Relaxed structures: P63/mcm Sc5Si3(0001) on P-3m1 PtSe2(0001)

3 cells of Sc5Si3(0001) on 13 of PtSe2(0001), with [10-10] along [7-5-20]; the film is strained by −1.5% and −1.5% in the plane and +0.7% along its normal. The learned potential PET-MAD placed the film on the substrate, for up to three pairs of terminations. DFT then relaxed up to 6 Å on each side of the interface, with the rest of the substrate held and the rest of the film rigid, and the same atoms of each slab alone.

The interface (39 Pt, 60 Sc, 78 Se and 36 Si atoms), relaxed in r2SCAN+rVV10:
213
Lattice="-3.7303 12.9221 0 -9.3257 -9.6915 0 0 0 38.4" pbc="T T F"
Se -9.32 -5.385 6.71
Se -5.59 -5.385 6.71
Se -11.185 -2.155 6.71
Se -7.455 -2.155 6.71
Se -3.725 -2.155 6.71
Se -9.32 1.076 6.71
Se -5.59 1.076 6.71
Se -1.86 1.076 6.71
Se -11.185 4.306 6.71
Se -7.455 4.306 6.71
Se -3.725 4.306 6.71
Se -5.59 7.537 6.71
Se -3.725 10.767 6.71
Pt -7.455 -6.462 8.015
Pt -9.32 -3.232 8.015
Pt -5.59 -3.232 8.015
Pt -11.186 -0.001 8.015
Pt -7.455 -0.001 8.015
Pt -3.725 -0.001 8.015
Pt -13.051 3.229 8.015
Pt -9.32 3.23 8.015
Pt -5.59 3.229 8.015
Pt -1.86 3.229 8.015
Pt -7.455 6.46 8.015
Pt -3.725 6.46 8.015
Pt -5.59 9.69 8.015
Se -9.323 -7.539 9.302
Se -7.458 -4.309 9.302
Se -9.323 -1.078 9.302
Se -5.593 -1.078 9.302
Se -1.862 -1.078 9.302
Se -11.188 2.152 9.302
Se -7.458 2.152 9.302
Se -3.728 2.153 9.302
Se -9.323 5.383 9.302
Se -5.593 5.383 9.302
Se -1.862 5.383 9.302
Se -7.458 8.614 9.302
Se -3.728 8.614 9.302
Se -9.326 -5.384 12.001
Se -5.595 -5.384 12.001
Se -11.191 -2.154 12.001
Se -7.461 -2.154 12.001
Se -3.73 -2.154 12.001
Se -9.326 1.077 12.001
Se -5.595 1.077 12.001
Se -1.865 1.077 12.001
Se -11.191 4.307 12.001
Se -7.461 4.307 12.001
Se -3.73 4.307 12.001
Se -5.595 7.538 12.001
Se -3.73 10.768 12.001
Pt -7.461 -6.461 13.304
Pt -9.326 -3.23 13.304
Pt -5.595 -3.23 13.304
Pt -11.191 0 13.304
Pt -7.461 0 13.304
Pt -3.73 0 13.304
Pt 0 0 13.304
Pt -9.326 3.231 13.304
Pt -5.595 3.23 13.304
Pt -1.865 3.23 13.304
Pt -7.461 6.461 13.304
Pt -3.73 6.461 13.304
Pt -5.595 9.692 13.304
Se -9.326 -7.538 14.607
Se -7.461 -4.307 14.607
Se -9.326 -1.077 14.607
Se -5.595 -1.077 14.607
Se -1.865 -1.077 14.607
Se -11.191 2.154 14.607
Se -7.461 2.154 14.607
Se -3.73 2.154 14.607
Se -9.326 5.384 14.607
Se -5.595 5.384 14.607
Se -1.865 5.384 14.607
Se -7.461 8.615 14.607
Se -3.73 8.615 14.607
Se -11.18 -1.685 16.981
Se -9.446 1.773 17.22
Se -5.503 7.409 17.338
Se -3.228 -2.818 17.369
Se -2.726 0.373 17.389
Se -3.739 10.796 17.392
Se -11.279 4.629 17.596
Se -6.708 4.016 17.695
Pt -3.336 6.291 17.7
Se -5.624 -5.095 17.805
Se -7.753 -2.39 17.763
Pt -0.346 0.249 17.82
Se -9.274 -5.621 17.949
Se -6.01 0.745 17.993
Pt -1.723 2.462 18.078
Pt -9.989 -3.374 18.197
Pt -8.292 -0.064 18.181
Pt -9.043 3.888 18.164
Se -3.67 3.92 18.166
Pt -7.425 6.242 18.248
Pt -4.45 -1.072 18.352
Pt -11.009 0.233 18.387
Pt -5.223 9.377 18.852
Pt -7.331 -6.446 19.231
Pt -5.993 -3.143 19.242
Pt -5.572 2.721 19.418
Sc -1.558 1.053 20.218
Se -8.854 5.545 20.209
Sc -2.949 5.702 20.158
Se -11.247 1.304 20.649
Se -5.24 11.349 20.571
Sc -9.079 -0.154 20.653
Se -4.287 7.957 20.68
Se -4.28 -4.006 20.772
Se -8.373 -8.11 20.89
Se -10.106 -2.604 20.854
Se -6.752 -1.461 21.023
Sc -4.077 -1.478 21.107
Se -4.212 1.265 21.09
Se -7.481 2.096 21.192
Se -5.24 4.492 21.231
Se -1.655 3.641 21.287
Sc -6.617 6.804 21.293
Se -7.444 -4.967 21.374
Sc -9.892 3.405 21.387
Sc -8.818 -3.629 23.043
Sc -5.512 -4.5 23.107
Si -10.749 -1.688 23.068
Sc -6.034 0.626 23.09
Sc -3.602 3.128 23.112
Si -8.836 5.697 23.088
Sc -7.83 -6.873 23.192
Sc -5.028 11.397 23.192
Sc -11.17 0.929 23.297
Si -12.172 3.342 23.344
Sc -6.878 3.823 23.316
Sc -4.147 8.235 23.269
Si -6.587 9.206 23.334
Si -6.613 -2.001 23.36
Si -3.277 0.359 23.396
Si -8.582 1.669 23.519
Si -10.345 -5.848 23.552
Si -4.785 5.635 23.609
Sc -4.249 -1.797 24.594
Sc -8.677 -0.789 24.57
Sc -1.123 1.395 24.572
Sc -9.864 3.726 24.628
Sc -2.318 5.893 24.58
Sc -6.916 6.846 24.599
Si -4.427 7.043 25.948
Si -2.161 -0.712 26.038
Si -6.268 -0.486 26.041
Si -9.993 1.234 25.976
Sc -4.182 1.247 26.034
Si -2.524 3.399 26.004
Si -8.118 -8.001 26.125
Sc -9.148 -5.52 26.119
Si -4.428 -4.147 26.107
Sc -6.94 -3.223 26.094
Sc -7.317 1.996 26.105
Sc -12.519 2.197 26.108
Sc -5.055 4.326 26.12
Si -7.727 4.654 26.133
Sc -5.464 9.535 26.11
Si -9.595 -2.863 26.162
Sc -11.626 -0.93 26.162
Sc -9.763 6.609 26.169
Sc -4.278 -1.782 27.564
Sc -8.628 -0.702 27.563
Sc -1.168 1.452 27.563
Sc -9.873 3.602 27.564
Sc -2.413 5.756 27.564
Sc -6.763 6.836 27.563
Sc -7.842 -6.852 28.99
Si -10.326 -5.859 29.019
Sc -5.563 -4.482 28.991
Sc -8.755 -3.692 28.991
Si -6.652 -2.04 29.02
Si -10.776 -1.747 29.012
Si -3.315 0.406 29.012
Sc -5.977 0.686 28.99
Sc -11.158 0.902 28.991
Si -8.461 1.679 29.019
Sc -3.697 3.055 28.991
Si -12.248 3.344 29.02
Sc -6.89 3.846 28.991
Si -4.787 5.498 29.02
Si -8.911 5.791 29.012
Sc -4.112 8.224 28.99
Si -6.596 9.217 29.019
Sc -5.025 11.384 28.991
Sc -4.275 -1.78 30.561
Sc -8.631 -0.703 30.56
Sc -1.171 1.451 30.56
Sc -9.87 3.604 30.561
Sc -2.41 5.758 30.561
Sc -6.766 6.835 30.56
Si -8.092 -7.875 31.738
Si -4.55 -4.189 31.746
Si -9.51 -2.966 31.747
Si -2.05 -0.813 31.747
Si -6.227 -0.338 31.738
Si -10.145 1.195 31.746
Si -2.685 3.349 31.746
Si -7.645 4.571 31.747
Si -4.362 7.2 31.738
Sc -9.327 -5.571 31.796
Sc -6.9 -3.049 31.798
Sc -11.525 -1.026 31.789
Sc -4.064 1.128 31.789
Sc -7.462 1.966 31.796
Sc -12.496 2.335 31.798
Sc -5.035 4.489 31.798
Sc -9.66 6.512 31.789
Sc -5.597 9.504 31.796

The strained slab of P63/mcm Sc5Si3(0001) alone (60 Sc and 36 Si atoms), relaxed in r2SCAN+rVV10:
96
Lattice="-3.7303 12.9221 0 -9.3257 -9.6915 0 0 0 24" pbc="T T F"
Sc -4.35 -1.739 6.931
Sc -8.705 -0.665 6.931
Sc -1.244 1.487 6.93
Sc -9.947 3.645 6.931
Sc -2.486 5.8 6.93
Sc -6.839 6.873 6.931
Si -10.416 -5.823 8.242
Si -6.721 -1.983 8.249
Si -10.839 -1.718 8.248
Si -3.379 0.435 8.247
Si -8.55 1.715 8.243
Si -4.856 5.555 8.25
Si -8.974 5.82 8.246
Si -6.685 9.252 8.244
Si -12.316 3.401 8.251
Sc -7.929 -6.863 8.606
Sc -5.585 -4.428 8.603
Sc -8.867 -3.616 8.602
Sc -1.406 -1.462 8.603
Sc -6.064 0.674 8.607
Sc -11.18 0.957 8.603
Sc -3.72 3.11 8.603
Sc -7.001 3.922 8.603
Sc -4.199 8.212 8.607
Sc -4.351 -1.741 9.834
Sc -8.705 -0.662 9.834
Sc -1.245 1.492 9.834
Sc -9.946 3.643 9.834
Sc -2.485 5.796 9.834
Sc -6.84 6.875 9.834
Si -8.197 -7.949 11.318
Si -4.514 -4.12 11.32
Si -9.671 -2.843 11.32
Si -2.21 -0.69 11.32
Si -6.332 -0.411 11.318
Si -10.109 1.265 11.32
Si -2.649 3.418 11.32
Si -7.806 4.694 11.32
Si -4.467 7.127 11.318
Sc -6.102 -6.278 11.379
Sc -9.271 -5.494 11.38
Sc -7.008 -3.143 11.375
Sc -11.698 -0.894 11.378
Sc -4.237 1.259 11.378
Sc -7.406 2.044 11.38
Sc -12.604 2.242 11.374
Sc -5.143 4.395 11.375
Sc -5.541 9.582 11.379
Sc -4.353 -1.744 12.808
Sc -8.704 -0.664 12.807
Sc -1.243 1.49 12.807
Sc -9.948 3.64 12.808
Sc -2.488 5.794 12.808
Sc -6.838 6.874 12.807
Sc -7.917 -6.814 14.234
Sc -5.638 -4.444 14.235
Sc -8.83 -3.653 14.235
Sc -6.052 0.724 14.234
Sc -11.233 0.94 14.235
Sc -3.772 3.094 14.235
Sc -6.965 3.885 14.235
Sc -4.187 8.262 14.234
Sc -5.1 11.423 14.235
Si -10.401 -5.82 14.263
Si -6.727 -2.001 14.264
Si -10.851 -1.709 14.256
Si -3.39 0.445 14.256
Si -8.536 1.718 14.263
Si -12.323 3.383 14.264
Si -4.862 5.536 14.264
Si -8.986 5.829 14.256
Si -6.671 9.255 14.263
Sc -4.35 -1.742 15.805
Sc -8.706 -0.665 15.805
Sc -1.245 1.489 15.805
Sc -9.945 3.642 15.805
Sc -2.485 5.796 15.805
Sc -6.841 6.873 15.805
Si -8.167 -7.837 16.982
Sc -9.402 -5.533 17.04
Si -4.625 -4.151 16.99
Sc -6.975 -3.011 17.042
Si -9.585 -2.928 16.991
Sc -11.6 -0.987 17.033
Si -2.125 -0.774 16.991
Si -6.302 -0.299 16.982
Si -10.22 1.234 16.99
Sc -4.139 1.166 17.033
Sc -7.537 2.005 17.04
Sc -12.571 2.373 17.042
Si -2.76 3.387 16.99
Sc -5.11 4.527 17.042
Si -7.72 4.61 16.991
Sc -9.735 6.551 17.033
Si -4.437 7.239 16.982
Sc -5.672 9.543 17.04

The interface (39 Pt, 60 Sc, 78 Se and 36 Si atoms), relaxed in r2SCAN+rVV10:
213
Lattice="-3.7303 12.9221 0 -9.3257 -9.6915 0 0 0 40.32" pbc="T T F"
Se -9.32 -5.385 7.171
Se -5.59 -5.385 7.171
Se -11.185 -2.155 7.171
Se -7.455 -2.155 7.171
Se -3.725 -2.155 7.171
Se -9.32 1.076 7.171
Se -5.59 1.076 7.171
Se -1.86 1.076 7.171
Se -11.185 4.306 7.171
Se -7.455 4.306 7.171
Se -3.725 4.306 7.171
Se -5.59 7.537 7.171
Se -3.725 10.767 7.171
Pt -7.455 -6.462 8.476
Pt -9.32 -3.232 8.476
Pt -5.59 -3.232 8.476
Pt -11.186 -0.001 8.476
Pt -7.455 -0.001 8.476
Pt -3.725 -0.001 8.476
Pt -13.051 3.229 8.476
Pt -9.32 3.23 8.476
Pt -5.59 3.229 8.476
Pt -1.86 3.229 8.476
Pt -7.455 6.46 8.476
Pt -3.725 6.46 8.476
Pt -5.59 9.69 8.476
Se -9.323 -7.539 9.762
Se -7.458 -4.309 9.762
Se -9.323 -1.078 9.762
Se -5.593 -1.078 9.762
Se -1.862 -1.078 9.762
Se -11.188 2.152 9.762
Se -7.458 2.152 9.762
Se -3.728 2.153 9.762
Se -9.323 5.383 9.762
Se -5.593 5.383 9.762
Se -1.862 5.383 9.762
Se -7.458 8.614 9.762
Se -3.728 8.614 9.762
Se -9.326 -5.384 12.462
Se -5.595 -5.384 12.462
Se -11.191 -2.154 12.462
Se -7.461 -2.154 12.462
Se -3.73 -2.154 12.462
Se -9.326 1.077 12.462
Se -5.595 1.077 12.462
Se -1.865 1.077 12.462
Se -11.191 4.307 12.462
Se -7.461 4.307 12.462
Se -3.73 4.307 12.462
Se -5.595 7.538 12.462
Se -3.73 10.768 12.462
Pt -7.461 -6.461 13.765
Pt -9.326 -3.23 13.765
Pt -5.595 -3.23 13.765
Pt -11.191 0 13.765
Pt -7.461 0 13.765
Pt -3.73 0 13.765
Pt 0 0 13.765
Pt -9.326 3.231 13.765
Pt -5.595 3.23 13.765
Pt -1.865 3.23 13.765
Pt -7.461 6.461 13.765
Pt -3.73 6.461 13.765
Pt -5.595 9.692 13.765
Se -9.326 -7.538 15.068
Se -7.461 -4.307 15.068
Se -9.326 -1.077 15.068
Se -5.595 -1.077 15.068
Se -1.865 -1.077 15.068
Se -11.191 2.154 15.068
Se -7.461 2.154 15.068
Se -3.73 2.154 15.068
Se -9.326 5.384 15.068
Se -5.595 5.384 15.068
Se -1.865 5.384 15.068
Se -7.461 8.615 15.068
Se -3.73 8.615 15.068
Se -11.097 -2.06 17.267
Se -3.865 4.374 17.302
Se -7.423 -2.295 17.424
Se -3.57 10.879 17.442
Se -9.254 -5.553 17.645
Se -9.177 1.249 17.744
Se -5.842 7.582 17.673
Se -5.73 -5.362 17.793
Se -3.708 -2.071 17.831
Se -1.902 1.077 17.809
Se -7.438 4.482 17.822
Se -5.577 1.082 17.868
Se -11.092 4.247 17.853
Pt -3.844 6.464 18.539
Pt -9.332 -3.278 18.686
Pt -11.115 0.049 18.761
Pt -1.919 3.278 18.78
Pt -5.533 9.741 18.81
Pt -5.734 -3.179 18.937
Pt -7.454 -0.047 18.9
Pt -12.976 3.086 18.943
Pt -5.459 3.469 18.885
Pt -7.493 -6.56 19.182
Pt -3.717 0.039 19.201
Pt -9.176 3.323 19.213
Pt -7.615 6.563 19.166
Se -1.996 5.519 19.873
Se -3.653 8.517 19.917
Se -9.396 -1.183 20.025
Se -3.646 2.392 20.342
Se -1.738 -1.196 20.381
Se -5.727 -1.069 20.413
Se -9.362 5.426 20.546
Se -7.948 -4.419 20.629
Se -4.472 -4.394 20.644
Se -7.084 3.007 20.642
Se -8.873 -8.166 20.687
Se -10.686 1.855 20.736
Sc -10.06 -6.047 21.325
Se -5.832 5.985 21.305
Sc -8.058 0.824 21.386
Sc -5.825 8.916 21.456
Sc -8.557 -3.611 23.145
Sc -3.46 3.102 23.121
Sc -6.715 4.009 23.102
Sc -11.737 4.22 23.145
Sc -4.826 11.554 23.126
Sc -5.301 -4.412 23.165
Si -3.696 -2.25 23.233
Sc -6.129 -1.154 23.177
Sc -10.835 0.983 23.231
Si -1.379 1.289 23.173
Si -5.61 1.537 23.174
Si -7.482 -6.024 23.314
Si -8.793 -0.966 23.342
Si -1.897 5.287 23.276
Sc -4.269 6.433 23.317
Si -3.678 9.141 23.254
Si -9.269 3.11 23.363
Si -6.983 6.731 23.389
Sc -9.175 5.565 24.443
Sc -11.016 -1.973 24.498
Sc -3.559 0.196 24.453
Sc -9.816 -6.28 24.564
Sc -7.869 1.21 24.582
Sc -5.981 8.876 24.599
Si -8.158 7.726 25.946
Si -7.777 -7.576 25.977
Sc -7.125 -4.869 26.032
Si -9.628 -3.898 26.017
Sc -4.834 -2.53 26.036
Sc -7.998 -1.75 26.049
Si -2.16 -1.707 26.016
Si -5.89 -0.067 26.022
Si -10.032 0.184 26.021
Sc -0.544 0.431 26.026
Si -2.594 2.338 25.989
Sc -5.269 2.669 26.018
Si -7.786 3.634 25.95
Sc -6.144 5.789 26.032
Sc -10.454 2.853 26.054
Sc -2.987 5.002 26.053
Si -4.038 7.479 26.053
Sc -3.382 10.219 26.05
Sc -9.762 -6.279 27.5
Sc -11.005 -1.97 27.503
Sc -3.545 0.184 27.503
Sc -7.897 1.259 27.5
Sc -9.14 5.568 27.503
Sc -6.032 8.797 27.5
Sc -5.295 -4.362 28.918
Sc -8.473 -3.568 28.915
Si -3.714 -2.223 28.948
Sc -6.197 -1.213 28.914
Sc -10.891 1.022 28.918
Si -9.31 3.161 28.948
Sc -3.43 3.176 28.918
Sc -6.607 3.97 28.915
Sc -11.792 4.171 28.914
Si -1.849 5.315 28.948
Sc -4.332 6.325 28.914
Sc -4.742 11.508 28.915
Si -7.41 -6.004 28.951
Si -8.84 -0.915 28.954
Si -1.379 1.239 28.954
Si -5.544 1.534 28.951
Si -6.975 6.623 28.954
Si -3.679 9.072 28.951
Sc -11.009 -1.974 30.342
Sc -3.548 0.179 30.342
Sc -9.144 5.564 30.342
Sc -9.761 -6.275 30.528
Sc -7.896 1.263 30.528
Sc -6.031 8.801 30.528
Sc -7.147 -4.908 31.677
Sc -4.795 -2.545 31.672
Sc -8.018 -1.69 31.668
Sc -0.558 0.464 31.668
Sc -5.282 2.63 31.677
Sc -10.39 2.839 31.672
Sc -2.93 4.993 31.672
Sc -6.153 5.848 31.668
Sc -3.417 10.168 31.677
Si -7.703 -7.638 31.874
Si -9.612 -3.817 31.876
Si -2.151 -1.663 31.876
Si -5.838 -0.101 31.874
Si -10.102 0.155 31.862
Si -2.641 2.309 31.862
Si -7.747 3.721 31.876
Si -3.973 7.437 31.874
Si -8.237 7.693 31.862
Sc -11.008 -1.966 33.228
Sc -3.547 0.188 33.228
Sc -9.143 5.572 33.228

The strained slab of P63/mcm Sc5Si3(0001) alone (60 Sc and 36 Si atoms), relaxed in r2SCAN+rVV10:
96
Lattice="-3.7303 12.9221 0 -9.3257 -9.6915 0 0 0 25.6" pbc="T T F"
Sc -9.761 -6.268 7.046
Sc -7.896 1.27 7.046
Sc -6.031 8.808 7.046
Si -7.451 -5.98 8.378
Si -3.703 -2.255 8.374
Si -8.804 -0.872 8.379
Si -1.343 1.281 8.378
Si -5.586 1.558 8.379
Si -9.298 3.129 8.373
Si -1.838 5.283 8.374
Si -6.939 6.666 8.379
Si -3.721 9.096 8.378
Sc -5.266 -4.409 8.62
Sc -8.536 -3.55 8.618
Sc -6.157 -1.15 8.621
Sc -10.862 0.976 8.62
Sc -3.401 3.129 8.62
Sc -6.671 3.988 8.618
Sc -11.753 4.234 8.621
Sc -4.292 6.387 8.621
Sc -4.806 11.526 8.618
Sc -11.005 -1.96 9.765
Sc -3.544 0.194 9.765
Sc -9.14 5.578 9.765
Sc -9.762 -6.266 9.929
Sc -7.898 1.272 9.929
Sc -6.032 8.81 9.929
Si -7.762 -7.603 11.33
Si -9.605 -3.867 11.333
Si -2.144 -1.713 11.333
Si -5.897 -0.065 11.33
Si -10.053 0.207 11.33
Si -2.593 2.361 11.33
Si -7.74 3.671 11.333
Si -4.032 7.473 11.33
Si -8.188 7.745 11.33
Sc -7.113 -4.87 11.37
Sc -4.834 -2.517 11.372
Sc -8.014 -1.722 11.368
Sc -0.553 0.432 11.368
Sc -5.248 2.668 11.37
Sc -10.429 2.867 11.372
Sc -2.968 5.021 11.372
Sc -6.149 5.816 11.368
Sc -3.383 10.206 11.37
Sc -9.762 -6.268 12.806
Sc -11.005 -1.958 12.809
Sc -3.544 0.195 12.809
Sc -7.897 1.27 12.806
Sc -9.14 5.579 12.809
Sc -6.032 8.808 12.806
Sc -5.295 -4.35 14.224
Sc -8.472 -3.557 14.221
Sc -6.196 -1.202 14.22
Sc -10.89 1.034 14.224
Sc -3.43 3.187 14.224
Sc -6.607 3.981 14.221
Sc -11.792 4.182 14.22
Sc -4.331 6.336 14.22
Sc -4.742 11.519 14.221
Si -7.409 -5.993 14.257
Si -3.714 -2.212 14.255
Si -8.84 -0.904 14.261
Si -1.379 1.25 14.261
Si -5.544 1.545 14.257
Si -9.309 3.172 14.255
Si -1.849 5.326 14.255
Si -6.974 6.634 14.261
Si -3.679 9.083 14.257
Sc -11.009 -1.963 15.649
Sc -3.548 0.191 15.649
Sc -9.143 5.575 15.649
Sc -9.761 -6.264 15.834
Sc -7.895 1.274 15.834
Sc -6.03 8.812 15.834
Sc -7.147 -4.896 16.983
Sc -4.794 -2.534 16.978
Sc -8.018 -1.678 16.974
Sc -0.557 0.475 16.974
Sc -5.282 2.641 16.983
Sc -10.39 2.85 16.978
Sc -2.929 5.004 16.978
Sc -6.153 5.859 16.974
Sc -3.417 10.179 16.983
Si -7.703 -7.627 17.18
Si -9.611 -3.805 17.182
Si -2.151 -1.652 17.182
Si -5.838 -0.089 17.18
Si -10.101 0.166 17.168
Si -2.641 2.32 17.168
Si -7.746 3.732 17.182
Si -3.973 7.448 17.18
Si -8.236 7.704 17.168
Sc -11.007 -1.955 18.534
Sc -3.547 0.199 18.534
Sc -9.142 5.583 18.534

The interface (39 Pt, 60 Sc, 78 Se and 36 Si atoms), relaxed in r2SCAN+rVV10:
213
Lattice="-3.7303 12.9221 0 -9.3257 -9.6915 0 0 0 40.32" pbc="T T F"
Se -9.32 -5.385 7.33
Se -5.59 -5.385 7.33
Se -11.185 -2.155 7.33
Se -7.455 -2.155 7.33
Se -3.725 -2.155 7.33
Se -9.32 1.076 7.33
Se -5.59 1.076 7.33
Se -1.86 1.076 7.33
Se -11.185 4.306 7.33
Se -7.455 4.306 7.33
Se -3.725 4.306 7.33
Se -5.59 7.537 7.33
Se -3.725 10.767 7.33
Pt -7.455 -6.462 8.635
Pt -9.32 -3.232 8.635
Pt -5.59 -3.232 8.635
Pt -11.186 -0.001 8.635
Pt -7.455 -0.001 8.635
Pt -3.725 -0.001 8.635
Pt -13.051 3.229 8.635
Pt -9.32 3.23 8.635
Pt -5.59 3.229 8.635
Pt -1.86 3.229 8.635
Pt -7.455 6.46 8.635
Pt -3.725 6.46 8.635
Pt -5.59 9.69 8.635
Se -9.323 -7.539 9.921
Se -7.458 -4.309 9.921
Se -9.323 -1.078 9.921
Se -5.593 -1.078 9.921
Se -1.862 -1.078 9.921
Se -11.188 2.152 9.921
Se -7.458 2.152 9.921
Se -3.728 2.153 9.921
Se -9.323 5.383 9.921
Se -5.593 5.383 9.921
Se -1.862 5.383 9.921
Se -7.458 8.614 9.921
Se -3.728 8.614 9.921
Se -9.326 -5.384 12.621
Se -5.595 -5.384 12.621
Se -11.191 -2.154 12.621
Se -7.461 -2.154 12.621
Se -3.73 -2.154 12.621
Se -9.326 1.077 12.621
Se -5.595 1.077 12.621
Se -1.865 1.077 12.621
Se -11.191 4.307 12.621
Se -7.461 4.307 12.621
Se -3.73 4.307 12.621
Se -5.595 7.538 12.621
Se -3.73 10.768 12.621
Pt -7.461 -6.461 13.924
Pt -9.326 -3.23 13.924
Pt -5.595 -3.23 13.924
Pt -11.191 0 13.924
Pt -7.461 0 13.924
Pt -3.73 0 13.924
Pt 0 0 13.924
Pt -9.326 3.231 13.924
Pt -5.595 3.23 13.924
Pt -1.865 3.23 13.924
Pt -7.461 6.461 13.924
Pt -3.73 6.461 13.924
Pt -5.595 9.692 13.924
Se -9.326 -7.538 15.226
Se -7.461 -4.307 15.226
Se -9.326 -1.077 15.226
Se -5.595 -1.077 15.226
Se -1.865 -1.077 15.226
Se -11.191 2.154 15.226
Se -7.461 2.154 15.226
Se -3.73 2.154 15.226
Se -9.326 5.384 15.226
Se -5.595 5.384 15.226
Se -1.865 5.384 15.226
Se -7.461 8.615 15.226
Se -3.73 8.615 15.226
Se -7.455 4.3 17.685
Se -9.341 -5.43 17.84
Se -5.576 -5.33 17.772
Se -7.407 -2.164 17.844
Se -11.212 -2.122 17.839
Se -5.509 1.017 17.808
Se -9.377 1.05 17.762
Se -11.268 4.255 17.801
Se -3.682 4.257 17.764
Se -5.59 7.623 17.811
Se -3.663 -2.121 17.995
Se -1.857 0.995 17.986
Se -3.798 10.79 17.987
Pt -7.433 -6.505 19.042
Pt -7.435 0.029 19.043
Pt -9.34 3.213 19.012
Pt -5.573 3.211 19.015
Pt -7.454 6.472 19.02
Pt -3.769 6.45 19.042
Pt -9.321 -3.238 19.099
Pt -5.555 -3.211 19.174
Pt -11.231 0.007 19.161
Pt -1.851 3.177 19.163
Pt -3.708 0.008 19.302
Pt -5.615 9.687 19.306
Pt -3.721 12.89 19.294
Se -7.456 2.18 20.313
Se -9.295 5.356 20.316
Se -5.619 5.358 20.317
Se -7.448 -4.37 20.405
Se -9.285 -1.052 20.398
Se -1.907 5.391 20.397
Se -11.083 2.149 20.488
Se -3.781 2.236 20.497
Se -7.502 8.508 20.505
Se -9.148 -7.503 20.661
Se -1.858 -1.085 20.737
Se -5.72 -0.963 20.668
Se -3.766 8.429 20.671
Sc -4.264 0.529 22.627
Sc -12.272 3.407 22.639
Sc -5.782 8.896 22.643
Si -7.354 -4.594 22.906
Si -9.131 -0.91 22.894
Sc -7.585 1.355 22.875
Si -2.108 5.407 22.898
Sc -4.841 5.612 22.884
Sc -9.897 5.862 22.892
Sc -9.476 -6.247 22.992
Sc -6.635 -1.918 22.99
Sc -2.482 8.072 22.99
Si -4.011 -2.168 23.111
Si -1.685 1.299 23.126
Si -5.462 2.889 23.09
Si -9.629 3.254 23.096
Si -7.233 6.682 23.099
Si -3.573 10.474 23.119
Sc -1.847 -1.111 24.147
Sc -4.999 -4.351 24.207
Sc -9.306 -3.262 24.209
Sc -10.511 1.012 24.205
Sc -3.081 3.252 24.205
Sc -7.438 4.274 24.215
Si -3.187 0.838 25.639
Si -12.544 2.315 25.639
Si -6.586 9.676 25.649
Si -6.941 -3.01 25.749
Sc -4.835 -1.308 25.746
Sc -0.521 1.585 25.749
Sc -5.736 1.775 25.724
Si -8.429 2.114 25.706
Sc -10.455 4.049 25.727
Si -5.073 4.502 25.711
Si -8.816 6.213 25.706
Sc -6.127 7.002 25.73
Sc -3.905 9.323 25.749
Sc -7.601 -5.743 25.807
Si -10.271 -5.434 25.752
Si -10.703 -1.34 25.75
Sc -8.007 -0.545 25.805
Sc -2.98 6.196 25.805
Sc -4.934 -4.338 27.2
Sc -9.304 -3.26 27.219
Sc -1.843 -1.106 27.17
Sc -10.56 1.062 27.2
Sc -3.096 3.18 27.2
Sc -7.44 4.277 27.203
Sc -9.419 -6.264 28.626
Sc -6.648 -1.859 28.621
Sc -4.388 0.49 28.624
Sc -7.554 1.274 28.626
Sc -12.243 3.525 28.621
Sc -4.783 5.679 28.621
Sc -9.983 5.874 28.624
Sc -2.522 8.028 28.624
Sc -5.688 8.812 28.626
Si -7.328 -4.602 28.681
Si -3.991 -2.152 28.68
Si -9.134 -0.88 28.683
Si -1.674 1.273 28.683
Si -5.463 2.936 28.681
Si -9.586 3.232 28.68
Si -2.126 5.386 28.68
Si -7.269 6.657 28.683
Si -3.598 10.474 28.681
Sc -4.953 -4.34 30.146
Sc -9.304 -3.262 30.145
Sc -1.844 -1.108 30.145
Sc -10.549 1.045 30.146
Sc -3.088 3.198 30.146
Sc -7.439 4.276 30.145
Sc -7.607 -5.733 31.42
Sc -4.833 -1.342 31.412
Sc -8.012 -0.556 31.415
Sc -0.552 1.598 31.415
Sc -5.742 1.804 31.42
Sc -10.429 4.042 31.412
Sc -2.968 6.196 31.412
Sc -6.147 6.982 31.415
Sc -3.876 9.342 31.42
Si -10.31 -5.405 31.693
Si -6.945 -3.06 31.693
Si -10.657 -1.317 31.687
Si -3.197 0.836 31.687
Si -8.445 2.133 31.693
Si -12.541 2.324 31.693
Si -5.08 4.477 31.693
Si -8.792 6.22 31.687
Si -6.58 9.671 31.693
Sc -4.955 -4.342 33.058
Sc -9.307 -3.257 33.057
Sc -1.846 -1.104 33.057
Sc -10.55 1.042 33.058
Sc -3.09 3.195 33.058
Sc -7.441 4.28 33.057
